Relaxed point defects in SrAl2O4 (P63)

Each is one defect in a periodic cell, named by the atoms that it adds and removes. Nearby atoms may have rearranged, and its site needn't be the most stable one. Unless it was free, the lattice is the bulk crystal's, which may come from another functional.

One interstitial C atom (Al24CO48Sr12), relaxed in r2SCAN with the lattice free:
85
Lattice="8.8918 0.0153 -0.1544 4.4325 -7.7046 -0.0039 0.292 0.1604 -16.9708" pbc="T T T"
Sr 9.39 -4.875 -17.064
O 10.597 -7.242 -17.028
Sr 4.858 -2.17 -16.893
O 7.006 -5.486 -16.794
Al 10.515 -2.268 -15.503
Al 10.707 -7.332 -15.273
Al 6.323 -5.007 -15.266
O 4.666 -5.633 -15.235
O 3.161 -3.111 -15.203
O 6.333 -3.252 -15.078
O 1.83 -0.568 -15.055
O 7.665 -0.675 -14.963
O 10.753 -5.641 -14.811
O 4.785 -0.432 -14.791
O 9.235 -3.09 -14.638
Al 3.334 -4.713 -14.519
Al 7.681 -2.338 -14.38
Al 3.223 0.113 -14.228
O 7.283 -5.877 -14.073
Sr 4.843 -7.166 -13.13
O 3.931 -4.534 -12.868
Sr 4.883 -2.225 -12.864
Sr 8.927 -4.761 -12.602
O 7.407 -2.522 -12.646
O 3.108 -0.541 -12.604
O 11.394 -7.254 -12.41
C 11.505 -6.611 -11.31
O 10.702 -3.747 -11.262
Al 3.281 -4.711 -11.243
O 5.986 -6.555 -11.059
Al 2.941 0.068 -10.965
Al 7.412 -2.38 -10.881
O 8.806 -6.717 -10.499
O 7.435 -4.072 -10.379
O 5.923 -1.566 -10.373
O 8.858 -1.622 -10.273
Al 6.057 -5.118 -10.068
O 4.512 -4.284 -10.08
Al 10.394 -2.466 -10.106
Al 10.287 -7.547 -10.041
O 2.772 -1.285 -9.886
Sr 13.393 -7.573 -8.475
O 6.336 -5.819 -8.483
O 10.458 -3.249 -8.536
O 10.579 -7.156 -8.357
Sr 8.845 -5.13 -8.405
Sr 4.368 -2.473 -8.355
O 6.238 -3.484 -6.972
Al 6.078 -5.226 -6.859
Al 10.451 -2.648 -6.89
O 1.709 -0.907 -6.747
Al 10.533 -7.536 -6.638
O 4.51 -5.859 -6.41
O 7.488 -0.863 -6.307
O 4.609 -0.701 -6.296
O 9.002 -3.303 -6.174
O 3.031 -3.348 -6.067
O 7.394 -6.02 -5.989
Al 7.404 -2.595 -6.008
Al 3.011 -0.079 -5.899
O 10.649 -6.002 -5.776
Al 3.206 -5.023 -5.596
O 6.897 -2.907 -4.367
Sr 4.568 -7.575 -4.182
Sr 8.897 -4.997 -4.19
Sr 4.453 -2.441 -4.152
O 2.708 -0.534 -4.238
O 3.796 -4.889 -3.951
O 8.988 -1.876 -2.787
Al 7.38 -2.594 -2.717
Al 2.946 -0.066 -2.571
O 8.922 -6.94 -2.448
O 11.885 -6.815 -2.275
Al 3.252 -5.094 -2.305
O 5.999 -6.761 -2.211
O 10.615 -4.237 -2.199
O 6.071 -1.635 -2.062
O 7.475 -4.198 -2.016
Al 10.403 -7.611 -1.785
Al 10.309 -2.54 -1.829
O 2.912 -1.618 -1.738
Al 6.163 -5.199 -1.427
O 4.567 -4.469 -1.311
O 9.669 -2.489 -0.2
Sr 4.455 -7.63 -0.011
